Relaxed point defects in ZrSeSb (C2/m)

Each is one defect in a periodic cell, named by the atoms that it adds and removes. Nearby atoms may have rearranged, and its site needn't be the most stable one. Unless it was free, the lattice is the bulk crystal's, which may come from another functional.

One Zr vacancy (Sb16Se16Zr15), relaxed in r2SCAN+rVV10:
47
Lattice="4.0911 7.2878 -7.3512 -8.1821 0 14.7023 2.0384 0 14.7982" pbc="T T T"
Se 1.33 5.472 -0.809
Zr 0.81 3.644 1.272
Sb 1.58 1.79 3.416
Sb 1.696 5.437 3.479
Sb -0.628 0 3.919
Sb -0.679 3.656 3.892
Zr 0.172 1.824 6.077
Zr 0.164 5.481 6.076
Se -2.761 1.815 6.542
Se -2.767 5.403 6.521
Se 2.316 3.61 6.565
Se -0.319 0 8.189
Se -0.327 3.636 8.186
Se 4.706 5.389 8.165
Zr -3.251 0 8.648
Zr -3.281 3.644 8.623
Zr 1.849 1.816 8.709
Zr 1.862 5.464 8.651
Sb -2.395 1.851 10.83
Sb -2.511 5.497 10.768
Sb 2.675 3.675 10.867
Sb -4.73 0 11.231
Sb -4.771 3.632 11.243
Sb 0.374 1.758 11.331
Sb 0.304 5.486 11.262
Zr -3.927 1.806 13.428
Zr -3.919 5.464 13.428
Zr 1.176 3.681 13.451
Zr 1.357 0 13.644
Se -1.692 0 13.916
Se -6.858 1.885 13.872
Se -1.775 3.678 13.917
Se -4.34 0 15.535
Se 0.615 1.899 15.517
Se -4.418 3.652 15.538
Se 0.694 5.484 15.567
Zr -2.229 1.824 16.002
Zr -2.242 5.472 16.06
Sb -1.402 0 18.18
Sb -1.416 3.613 18.218
Sb -3.787 1.802 18.613
Sb -3.717 5.53 18.683
Zr -2.874 0 20.812
Zr -2.915 3.607 20.803
Se -5.831 0 21.294
Se -3.398 1.804 22.918
Sb -5.453 0 25.609
